Relaxed surfaces of MgPd3 (Pm-3m)

Miller indices refer to the conventional cell with roughly a = 3.9 Å. A slab's termination, or an adsorbate's site, needn't be the most stable one. Unless it was free, the lattice is the bulk crystal's, which may come from another functional.

A (111) slab (7 Mg and 21 Pd atoms), relaxed in r2SCAN:
28
Lattice="5.5599 0 0 2.7799 4.815 0 0 0 27.9389" pbc="T T F"
Pd 1.397 0.806 7.188
Pd 4.163 0.806 7.188
Pd 2.78 3.202 7.188
Mg 5.56 3.21 7.192
Mg 2.78 1.605 9.417
Pd 5.56 1.607 9.445
Pd 4.171 4.012 9.445
Pd 6.949 4.012 9.445
Mg 0 0 11.708
Pd 4.171 2.408 11.702
Pd 6.949 2.408 11.702
Pd 5.56 4.814 11.702
Pd 1.39 0.803 13.969
Pd 4.17 0.803 13.969
Pd 2.78 3.21 13.969
Mg 5.56 3.21 13.969
Mg 2.78 1.605 16.23
Pd 5.56 1.606 16.237
Pd 4.171 4.012 16.237
Pd 6.949 4.012 16.237
Mg 0 0 18.522
Pd 4.171 2.408 18.494
Pd 6.949 2.408 18.494
Pd 5.56 4.813 18.494
Mg 5.56 3.21 20.747
Pd 1.383 0.799 20.751
Pd 4.177 0.799 20.751
Pd 2.78 3.218 20.751

A (100) slab (4 Mg and 12 Pd atoms), relaxed in r2SCAN with the first 8 atoms held:
16
Lattice="3.9314 0 0 0 3.9314 0 0 0 28.08" pbc="T T F"
Mg 0 0 11.091
Pd 1.966 1.966 11.091
Pd 1.966 0 13.057
Pd 0 1.966 13.057
Mg 0 0 15.023
Pd 1.966 1.966 15.023
Pd 1.966 0 16.989
Pd 0 1.966 16.989
Mg 0 0 7.158
Pd 1.966 1.966 7.19
Pd 1.966 0 9.116
Pd 0 1.966 9.116
Pd 1.966 1.966 18.937
Mg 0 0 18.982
Pd 1.966 0 20.87
Pd 0 1.966 20.87

A (110) slab (12 Mg and 36 Pd atoms), relaxed in r2SCAN:
48
Lattice="5.5599 0 0 0 7.8629 0 0 0 30.9997" pbc="T T F"
Pd 1.391 5.897 7.315
Pd 4.169 5.897 7.315
Pd 2.78 0.046 8.595
Mg 0 3.935 8.565
Pd 2.78 3.886 8.595
Mg 0 7.859 8.565
Pd 1.382 1.966 9.885
Pd 4.178 1.966 9.885
Pd 1.394 5.897 9.981
Pd 4.166 5.897 9.981
Pd 0 0.018 11.328
Mg 2.78 0.009 11.326
Pd 0 3.914 11.328
Mg 2.78 3.922 11.326
Pd 1.39 1.966 12.72
Pd 4.17 1.966 12.72
Pd 1.389 5.897 12.722
Pd 4.171 5.897 12.722
Mg 0 0.005 14.108
Pd 2.78 0.004 14.108
Mg 0 3.927 14.108
Pd 2.78 3.928 14.108
Pd 1.392 1.966 15.507
Pd 4.168 1.966 15.507
Pd 1.388 5.897 15.493
Pd 4.172 5.897 15.493
Pd 0 3.935 16.892
Mg 2.78 3.936 16.892
Pd 0 7.859 16.892
Mg 2.78 7.858 16.892
Pd 1.391 1.966 18.278
Pd 4.169 1.966 18.278
Pd 1.39 5.897 18.28
Pd 4.17 5.897 18.28
Mg 0 3.941 19.674
Pd 2.78 3.949 19.672
Pd 2.78 7.845 19.672
Mg 0 7.854 19.674
Pd 1.386 1.966 21.019
Pd 4.174 1.966 21.019
Pd 1.398 5.897 21.115
Pd 4.162 5.897 21.115
Mg 2.78 0.004 22.434
Mg 2.78 3.927 22.434
Pd 0 3.977 22.405
Pd 0 7.817 22.405
Pd 1.389 1.966 23.685
Pd 4.171 1.966 23.685

A (221) slab (16 Mg and 48 Pd atoms), relaxed in r2SCAN:
64
Lattice="5.5599 0 0 0 16.6797 0 0 0 24.8038" pbc="T T F"
Pd 0 15.688 7.329
Mg 2.78 15.722 7.301
Pd 1.393 5.016 7.889
Pd 4.167 5.016 7.889
Pd 1.387 13.417 7.879
Pd 4.173 13.417 7.879
Pd 0 2.712 8.482
Mg 2.78 2.752 8.46
Mg 0 11.132 8.524
Pd 2.78 11.134 8.519
Pd 1.397 0.477 9.111
Pd 4.163 0.477 9.111
Pd 1.398 8.849 9.131
Pd 4.162 8.849 9.131
Pd 0 6.534 9.712
Mg 2.78 6.48 9.715
Mg 0 14.8 9.827
Pd 2.78 14.831 9.827
Pd 1.386 4.164 10.427
Pd 4.174 4.164 10.427
Pd 1.391 12.508 10.495
Pd 4.169 12.508 10.495
Pd 2.78 1.845 11.084
Mg 0 1.852 11.091
Pd 0 10.199 11.115
Mg 2.78 10.192 11.087
Pd 1.393 7.871 11.715
Pd 4.167 7.871 11.715
Pd 1.392 16.214 11.775
Pd 4.167 16.214 11.775
Mg 0 5.566 12.342
Pd 2.78 5.559 12.365
Pd 0 13.901 12.439
Mg 2.78 13.893 12.462
Pd 1.388 3.246 13.029
Pd 4.172 3.246 13.029
Pd 1.387 11.589 13.089
Pd 4.173 11.589 13.089
Pd 0 0.935 13.719
Mg 2.78 0.928 13.712
Mg 0 9.267 13.717
Pd 2.78 9.261 13.689
Pd 1.389 6.952 14.309
Pd 4.171 6.952 14.309
Pd 1.394 15.296 14.377
Pd 4.166 15.296 14.377
Pd 0 4.629 14.977
Mg 2.78 4.66 14.977
Pd 2.78 12.926 15.092
Mg 0 12.979 15.089
Pd 1.383 2.303 15.693
Pd 4.176 2.303 15.693
Pd 1.382 10.611 15.672
Pd 4.178 10.611 15.672
Mg 0 0.028 16.344
Pd 2.78 0.068 16.322
Pd 0 8.326 16.285
Mg 2.78 8.328 16.28
Pd 1.393 6.043 16.924
Pd 4.167 6.043 16.924
Pd 1.387 14.444 16.915
Pd 4.173 14.444 16.915
Mg 0 3.738 17.503
Pd 2.78 3.772 17.475
